Relaxed structures from a DFT study of these cases:
- bis(ethylcyclopentadienyl)ruthenium adsorbed on a full inhibitor layer of 2,2,6,6-tetramethyl-3,5-heptanedione (enol) (bound by Hthd → C11H19O2* + ½ H2; 1.9 per nm²) on bare Ru(0001)
- the reaction Ru(EtCp)2 → C14H17Ru* + H* (by C-H scission; Ru(EtCp)2 = bis(ethylcyclopentadienyl)ruthenium) at a full inhibitor layer of 2,2,6,6-tetramethyl-3,5-heptanedione (enol) (bound by Hthd → C11H19O2* + ½ H2; 1.9 per nm²) on bare Ru(0001)
- the reaction [C11H19O2]* + Ru(EtCp)2 → EtCp* + [C11H19O2]Ru(EtCp)* (Ru(EtCp)2 = bis(ethylcyclopentadienyl)ruthenium) at a full inhibitor layer of 2,2,6,6-tetramethyl-3,5-heptanedione (enol) (bound by Hthd → C11H19O2* + ½ H2; 1.9 per nm²) on bare Ru(0001)
- bis(ethylcyclopentadienyl)ruthenium adsorbed on a full inhibitor layer of 2,2,6,6-tetramethyl-3,5-heptanedione (enol) (bound by Hthd → C11H19O2* + ½ H2; 1.9 per nm²), less one molecule per cell, on bare Ru(0001)
- the reaction Ru(EtCp)2 → C14H17Ru* + H* (by C-H scission; Ru(EtCp)2 = bis(ethylcyclopentadienyl)ruthenium) at a full inhibitor layer of 2,2,6,6-tetramethyl-3,5-heptanedione (enol) (bound by Hthd → C11H19O2* + ½ H2; 1.9 per nm²), less one molecule per cell, on bare Ru(0001)

They can include metastable forms and reference structures, such as a clean host or a free molecule. Learned potentials proposed many of the starting structures, and made any amorphous part.

A slab (C36H56O4Ru101), relaxed in r2SCAN+rVV10 with the first 50 atoms held:
197
Lattice="13.485 0 0 -6.7425 11.6784 0 0 0 27.5" pbc="T T F"
Ru 0 1.557 6
Ru 2.697 1.557 6
Ru 5.394 1.557 6
Ru 8.091 1.557 6
Ru 10.788 1.557 6
Ru -1.349 3.893 6
Ru 1.348 3.893 6
Ru 4.045 3.893 6
Ru 6.742 3.893 6
Ru 9.439 3.893 6
Ru -2.697 6.229 6
Ru 0 6.229 6
Ru 2.697 6.229 6
Ru 5.394 6.229 6
Ru 8.091 6.229 6
Ru -4.046 8.564 6
Ru -1.349 8.564 6
Ru 1.348 8.564 6
Ru 4.045 8.564 6
Ru 6.742 8.564 6
Ru -5.394 10.9 6
Ru -2.697 10.9 6
Ru 0 10.9 6
Ru 2.697 10.9 6
Ru 5.394 10.9 6
Ru 1.348 0.779 8.126
Ru 4.045 0.779 8.126
Ru 6.742 0.779 8.126
Ru 9.439 0.779 8.126
Ru 12.136 0.779 8.126
Ru 0 3.114 8.126
Ru 2.697 3.114 8.126
Ru 5.394 3.114 8.126
Ru 8.091 3.114 8.126
Ru 10.788 3.114 8.126
Ru -1.349 5.45 8.126
Ru 1.348 5.45 8.126
Ru 4.045 5.45 8.126
Ru 6.742 5.45 8.126
Ru 9.439 5.45 8.126
Ru -2.697 7.786 8.126
Ru 0 7.786 8.126
Ru 2.697 7.786 8.126
Ru 5.394 7.786 8.126
Ru 8.091 7.786 8.126
Ru -4.046 10.121 8.126
Ru -1.349 10.121 8.126
Ru 1.348 10.121 8.126
Ru 4.045 10.121 8.126
Ru 6.742 10.121 8.126
Ru 5.389 1.553 10.225
Ru -1.366 3.881 10.226
Ru 4.052 3.885 10.241
Ru 6.729 3.896 10.249
Ru -2.71 6.246 10.225
Ru 0.006 6.238 10.248
Ru 2.682 6.241 10.249
Ru 5.396 6.231 10.24
Ru 8.083 6.234 10.245
Ru -4.043 8.564 10.248
Ru 6.741 8.57 10.238
Ru -0.015 1.545 10.27
Ru 2.698 1.55 10.253
Ru 8.104 1.562 10.252
Ru 10.797 1.566 10.268
Ru 1.36 3.905 10.253
Ru 9.436 3.888 10.25
Ru -1.332 8.569 10.276
Ru 1.338 8.567 10.258
Ru 4.047 8.567 10.26
Ru -5.396 10.904 10.261
Ru -2.686 10.905 10.269
Ru -0.014 10.897 10.267
Ru 2.696 10.892 10.253
Ru 5.384 10.896 10.27
Ru -1.375 5.452 12.229
Ru 1.363 0.793 12.286
Ru 6.79 0.812 12.311
Ru 9.424 0.772 12.283
Ru 0.04 3.125 12.291
Ru 5.379 3.138 12.284
Ru 8.114 3.137 12.288
Ru 2.701 3.153 12.28
Ru 1.403 5.415 12.327
Ru 6.735 5.449 12.281
Ru 4.034 5.455 12.291
Ru 9.424 5.497 12.279
Ru 5.382 7.721 12.278
Ru 8.098 7.743 12.271
Ru -2.711 7.779 12.279
Ru 2.727 7.778 12.296
Ru -4.049 10.088 12.288
Ru 1.372 10.145 12.291
Ru 6.739 10.114 12.311
Ru 12.136 0.749 12.358
Ru 3.999 0.811 12.435
Ru 4.038 10.096 12.38
Ru -1.34 10.184 12.363
Ru 10.827 3.218 12.464
Ru -0.001 7.747 12.509
H 9.48 2.352 13.337
H 0.647 8.598 14.027
H 0.047 2.594 14.193
C -1.774 3.995 14.234
H -4.62 9.672 14.151
H 1.324 0.307 14.44
O 6.806 1.489 14.376
O 6.679 9.884 14.423
O -1.507 10.808 14.351
O 11.852 0.615 14.513
C 4.453 1.456 14.485
Ru -0.247 5.734 14.474
C -2.516 11.672 14.453
C -0.47 3.492 14.607
H -3.568 6.315 14.626
C 4.326 10.023 14.637
H 6.221 6.686 14.709
C 0.303 7.812 14.833
H -3.026 9.154 14.842
H 3.626 2.006 14.909
C 5.742 1.963 14.863
H 6.857 4.543 14.892
H 2.258 6.699 14.95
C 5.619 9.435 14.926
H 1.517 11.407 14.902
H 7.65 7.67 15.047
C -3.931 9.727 15.028
C 4.285 11.455 14.953
H 3.512 9.48 15.098
H 9.545 2.132 15.217
H 4.287 4.292 15.285
C -2.116 4.919 15.326
C 1.836 0.32 15.419
H 9.273 4.919 15.449
C -3.629 11.165 15.409
H 7.937 3.298 15.516
C 10.084 5.653 15.497
C 1.364 7.033 15.459
C 6.732 7.27 15.483
H 4.063 7.162 15.641
H 2.013 1.358 15.706
C 7.052 3.886 15.745
C -0.028 4.057 15.844
H -1.324 9.002 15.779
H -4.514 9.217 15.794
C -0.466 8.364 15.917
C 1.939 11.22 15.892
C 5.867 2.97 16.015
C 5.812 8.364 16.015
C 10.055 0.202 16.068
C 9.958 1.721 16.135
H 1.968 10.142 16.065
H -5.629 11.579 16.122
C 4.601 3.806 16.216
H 10.944 2.165 16.282
C -1.076 4.895 16.312
H 6.996 6.593 16.296
H 0.896 3.827 16.355
C 4.525 7.695 16.472
H 3.768 3.212 16.6
H 7.255 4.498 16.627
H 1.243 11.634 16.623
C -3.483 6.455 16.788
H 9.063 7.002 16.849
H -2.667 7.18 16.845
C -3.049 11.18 16.837
C 1.21 7.166 16.859
H 3.791 8.386 16.885
H 7.434 9.519 16.915
H -2.033 10.781 16.857
H 9.319 2.007 16.973
H 4.809 4.587 16.952
C 0.094 7.977 17.134
H 3.707 0.52 17.228
H 7.108 1.642 17.21
H -1.064 5.457 17.233
H 4.763 6.963 17.248
C 6.507 9.035 17.216
C 6.17 2.185 17.304
C 3.903 11.408 17.408
H 5.382 1.476 17.549
H 3.923 10.323 17.48
H -3.674 10.578 17.503
H 11.653 0.125 17.559
H 1.849 6.702 17.602
H 10.066 5.8 17.661
H 5.876 9.777 17.699
H 6.746 8.263 17.952
H 6.265 2.892 18.133
H 10.01 0.105 18.215
H -1.448 8.69 18.416
C -0.411 8.35 18.494
H 0.408 10.358 18.545
H -0.421 7.469 19.147
C 0.433 9.448 19.147
H 1.477 9.136 19.227
H 0.071 9.687 20.149

A slab (C36H56O4Ru101), relaxed in r2SCAN+rVV10 with the first 50 atoms held:
197
Lattice="13.485 0 0 -6.7425 11.6784 0 0 0 27.5" pbc="T T F"
Ru 0 1.557 6
Ru 2.697 1.557 6
Ru 5.394 1.557 6
Ru 8.091 1.557 6
Ru 10.788 1.557 6
Ru -1.349 3.893 6
Ru 1.348 3.893 6
Ru 4.045 3.893 6
Ru 6.742 3.893 6
Ru 9.439 3.893 6
Ru -2.697 6.229 6
Ru 0 6.229 6
Ru 2.697 6.229 6
Ru 5.394 6.229 6
Ru 8.091 6.229 6
Ru -4.046 8.564 6
Ru -1.349 8.564 6
Ru 1.348 8.564 6
Ru 4.045 8.564 6
Ru 6.742 8.564 6
Ru -5.394 10.9 6
Ru -2.697 10.9 6
Ru 0 10.9 6
Ru 2.697 10.9 6
Ru 5.394 10.9 6
Ru 1.348 0.779 8.126
Ru 4.045 0.779 8.126
Ru 6.742 0.779 8.126
Ru 9.439 0.779 8.126
Ru 12.136 0.779 8.126
Ru 0 3.114 8.126
Ru 2.697 3.114 8.126
Ru 5.394 3.114 8.126
Ru 8.091 3.114 8.126
Ru 10.788 3.114 8.126
Ru -1.349 5.45 8.126
Ru 1.348 5.45 8.126
Ru 4.045 5.45 8.126
Ru 6.742 5.45 8.126
Ru 9.439 5.45 8.126
Ru -2.697 7.786 8.126
Ru 0 7.786 8.126
Ru 2.697 7.786 8.126
Ru 5.394 7.786 8.126
Ru 8.091 7.786 8.126
Ru -4.046 10.121 8.126
Ru -1.349 10.121 8.126
Ru 1.348 10.121 8.126
Ru 4.045 10.121 8.126
Ru 6.742 10.121 8.126
Ru 2.682 1.562 10.223
Ru 5.398 1.559 10.226
Ru -1.367 3.887 10.227
Ru 1.349 3.91 10.244
Ru 4.037 3.895 10.213
Ru -2.717 6.243 10.23
Ru 0.008 6.24 10.243
Ru 5.396 6.232 10.246
Ru -4.048 8.563 10.247
Ru 6.743 8.572 10.249
Ru -0.005 10.89 10.246
Ru 2.698 10.895 10.249
Ru -0.014 1.541 10.259
Ru 8.088 1.56 10.27
Ru 10.792 1.568 10.264
Ru 6.731 3.89 10.252
Ru 9.434 3.884 10.271
Ru 2.687 6.246 10.254
Ru 8.085 6.239 10.254
Ru -1.34 8.558 10.269
Ru 1.343 8.564 10.256
Ru 4.053 8.57 10.262
Ru -5.394 10.906 10.261
Ru -2.69 10.91 10.257
Ru 5.389 10.893 10.271
Ru -1.371 5.459 12.243
Ru 9.436 0.743 12.288
Ru 1.379 0.806 12.276
Ru 3.998 0.799 12.35
Ru 12.133 0.772 12.341
Ru 0.045 3.117 12.282
Ru 2.687 3.142 12.266
Ru 5.377 3.154 12.325
Ru 1.411 5.415 12.318
Ru 4.033 5.462 12.289
Ru 6.745 5.476 12.287
Ru 9.413 5.484 12.28
Ru 5.388 7.735 12.286
Ru -2.719 7.778 12.279
Ru 2.734 7.786 12.3
Ru 8.101 7.761 12.285
Ru -4.036 10.106 12.301
Ru 1.399 10.141 12.284
Ru 6.75 10.141 12.322
Ru -1.321 10.171 12.301
Ru 6.787 0.724 12.446
Ru 8.047 3.082 12.355
Ru 10.851 3.224 12.437
Ru 4.054 10.108 12.403
Ru 0 7.751 12.493
H 9.523 2.347 13.283
H 0.55 8.657 14.007
O 7.063 2.094 14.09
O -1.022 11.317 14.121
H 0.017 2.574 14.178
C -1.721 4.086 14.2
C 4.665 1.815 14.338
H -4.477 10.218 14.251
C 4.588 0.374 14.385
C 5.842 2.683 14.356
H -2.795 9.486 14.447
O 11.78 0.825 14.481
Ru -0.113 5.756 14.451
O 6.715 10.222 14.452
C -0.446 3.508 14.579
H 7.283 5.062 14.663
C 4.341 10.232 14.677
H 1.886 0.877 14.836
H 3.798 2.302 14.763
H 4.753 5.319 14.75
H 6.352 7.05 14.768
C 0.299 7.823 14.809
H -3.109 6.82 14.88
H 2.377 6.943 14.914
C -3.593 10.063 14.923
H 8.15 0.085 15.019
H 9.418 5.37 14.984
C 5.676 9.739 14.971
C 4.241 11.666 14.966
H 7.76 8.069 15.094
H 9.505 2.347 15.195
H 3.568 9.657 15.171
C -2.004 5.036 15.292
C 1.461 7.197 15.434
C -3.094 11.411 15.431
H 8.047 3.727 15.528
C 7.202 4.411 15.546
C -3.222 5.891 15.452
C 6.856 7.642 15.537
C 5.893 3.649 15.558
H 3.746 4.117 15.563
C 4.716 4.618 15.596
H -4.01 9.445 15.725
C 2.43 0.602 15.752
C 0.022 4.04 15.818
H 4.16 7.503 15.83
H -1.511 8.694 15.787
C -0.53 8.265 15.904
H 1.919 10.385 16.015
C 1.897 11.476 15.951
C 10.026 0.436 16.087
C 9.914 1.956 16.124
C 5.93 8.719 16.085
H 2.703 1.516 16.284
H 10.889 2.418 16.282
H 0.926 3.747 16.333
C -0.974 4.936 16.287
H 7.14 6.977 16.349
H 1.737 0.046 16.385
H 7.279 5.032 16.438
H 4.756 5.2 16.52
H -1.345 10.679 16.514
C 4.677 8.043 16.623
C -2.288 11.182 16.724
H 8.013 0.153 16.775
H 6.57 1.972 16.779
C 5.866 2.803 16.845
C 1.315 7.33 16.828
H 9.252 2.242 16.946
C -3.525 6.222 16.908
H 7.614 9.858 16.851
H 4.866 2.405 17.022
H 9.065 6.838 16.987
C 0.098 7.987 17.114
H 3.97 8.735 17.078
H 4.677 0.447 17.218
H -0.931 5.485 17.214
C 6.677 9.443 17.22
C 10.646 0.002 17.426
H -2.702 6.785 17.354
H 4.967 7.318 17.389
H -2.868 10.568 17.419
H 11.647 0.423 17.549
H 9.809 5.314 17.497
H 3.954 10.598 17.524
H 2.021 6.968 17.566
H 6.136 3.421 17.705
H 6.091 10.245 17.663
H 6.906 8.715 18.003
H 10.017 0.382 18.236
H -1.478 8.599 18.404
C -0.43 8.296 18.481
H 0.314 10.33 18.587
H -0.409 7.398 19.11
C 0.369 9.407 19.168
H 1.422 9.133 19.252
H -0.012 9.608 20.172

A slab (C22H38O4Ru100), relaxed in r2SCAN+rVV10 with the first 50 atoms held:
164
Lattice="13.485 0 0 -6.7425 11.6784 0 0 0 25" pbc="T T F"
Ru 0 1.557 6
Ru 2.697 1.557 6
Ru 5.394 1.557 6
Ru 8.091 1.557 6
Ru 10.788 1.557 6
Ru -1.349 3.893 6
Ru 1.348 3.893 6
Ru 4.045 3.893 6
Ru 6.742 3.893 6
Ru 9.439 3.893 6
Ru -2.697 6.229 6
Ru 0 6.229 6
Ru 2.697 6.229 6
Ru 5.394 6.229 6
Ru 8.091 6.229 6
Ru -4.046 8.564 6
Ru -1.349 8.564 6
Ru 1.348 8.564 6
Ru 4.045 8.564 6
Ru 6.742 8.564 6
Ru -5.394 10.9 6
Ru -2.697 10.9 6
Ru 0 10.9 6
Ru 2.697 10.9 6
Ru 5.394 10.9 6
Ru 1.348 0.779 8.126
Ru 4.045 0.779 8.126
Ru 6.742 0.779 8.126
Ru 9.439 0.779 8.126
Ru 12.136 0.779 8.126
Ru 0 3.114 8.126
Ru 2.697 3.114 8.126
Ru 5.394 3.114 8.126
Ru 8.091 3.114 8.126
Ru 10.788 3.114 8.126
Ru -1.349 5.45 8.126
Ru 1.348 5.45 8.126
Ru 4.045 5.45 8.126
Ru 6.742 5.45 8.126
Ru 9.439 5.45 8.126
Ru -2.697 7.786 8.126
Ru 0 7.786 8.126
Ru 2.697 7.786 8.126
Ru 5.394 7.786 8.126
Ru 8.091 7.786 8.126
Ru -4.046 10.121 8.126
Ru -1.349 10.121 8.126
Ru 1.348 10.121 8.126
Ru 4.045 10.121 8.126
Ru 6.742 10.121 8.126
Ru 2.683 1.565 10.232
Ru 5.395 1.556 10.225
Ru 8.09 1.559 10.25
Ru 4.03 3.897 10.217
Ru -4.045 8.559 10.248
Ru -1.35 8.563 10.249
Ru 1.353 8.563 10.246
Ru 6.743 8.567 10.247
Ru -0.008 1.561 10.26
Ru 10.79 1.557 10.255
Ru -1.354 3.897 10.251
Ru 1.332 3.906 10.26
Ru 6.729 3.89 10.25
Ru 9.436 3.895 10.26
Ru -2.699 6.231 10.26
Ru -0.001 6.232 10.253
Ru 2.696 6.24 10.262
Ru 5.391 6.232 10.258
Ru 8.096 6.235 10.258
Ru 4.05 8.572 10.26
Ru -5.393 10.904 10.26
Ru -2.692 10.914 10.257
Ru -0.004 10.891 10.251
Ru 2.694 10.904 10.252
Ru 5.391 10.897 10.268
Ru 1.372 0.821 12.285
Ru 9.441 0.761 12.277
Ru 12.156 0.803 12.325
Ru 0.012 3.145 12.297
Ru 2.652 3.141 12.279
Ru 5.37 3.142 12.325
Ru 8.057 3.067 12.308
Ru 10.789 3.141 12.3
Ru -1.349 5.457 12.308
Ru 1.343 5.472 12.306
Ru 4.032 5.46 12.302
Ru 6.748 5.475 12.296
Ru 9.455 5.457 12.296
Ru 5.391 7.742 12.289
Ru -2.687 7.757 12.293
Ru 0.01 7.777 12.303
Ru 2.693 7.775 12.311
Ru 8.103 7.754 12.289
Ru -4.027 10.108 12.306
Ru 1.381 10.081 12.288
Ru 6.758 10.117 12.32
Ru -1.3 10.158 12.311
Ru 6.812 0.73 12.427
Ru 4.009 0.805 12.359
Ru 4.06 10.121 12.407
O 7.146 2.107 14.063
O -0.941 11.34 14.079
H -4.396 10.265 14.249
C 5.926 2.7 14.342
C 4.668 0.385 14.38
O 12.158 0.783 14.433
C 4.75 1.83 14.363
O 6.736 9.984 14.441
H 9.626 2.421 14.5
H 7.148 5.317 14.483
H -2.751 9.43 14.496
C 4.391 10.307 14.639
H 4.642 5.233 14.713
H 8.324 0.059 14.843
C 11.167 0.083 14.8
H 3.889 2.311 14.805
C -3.528 10.065 14.933
H 2.018 0.932 15.026
C 5.659 9.708 15.017
H 8.141 3.984 15.078
H 6.079 7.003 15.128
H 3.539 9.861 15.13
C 7.266 4.585 15.305
C -2.963 11.386 15.445
C 10.085 2.238 15.482
H 11.072 2.704 15.49
C 6.021 3.729 15.488
H 7.574 7.876 15.468
C 4.781 4.611 15.61
H -3.998 9.488 15.735
C 8.813 0.074 15.82
C 10.184 0.744 15.775
H 3.865 4.038 15.762
C 2.612 0.591 15.885
C 6.601 7.598 15.878
H 3.85 7.819 16.033
H 9.459 2.722 16.234
H 7.472 5.168 16.202
H 2.125 10.728 16.193
C 5.773 8.818 16.254
H 2.945 1.467 16.446
H -1.285 10.354 16.374
H 1.947 0.019 16.534
H 8.162 0.627 16.498
H 4.891 5.283 16.464
H 7.002 2.24 16.742
C -2.067 11.061 16.655
C 6.174 2.945 16.805
H 6.754 6.987 16.769
C 4.425 8.348 16.798
H 5.154 0.282 17.043
H 5.261 2.391 17.032
H 7.55 9.842 16.957
C 10.839 0.605 17.167
H 11.851 1.015 17.167
H 3.816 9.167 17.183
C 6.552 9.605 17.323
H -2.671 10.621 17.452
H 4.125 11.244 17.49
H 6.365 3.632 17.633
H 4.598 7.654 17.624
H 6.06 10.534 17.606
H 10.239 1.164 17.888
H 6.65 8.983 18.216
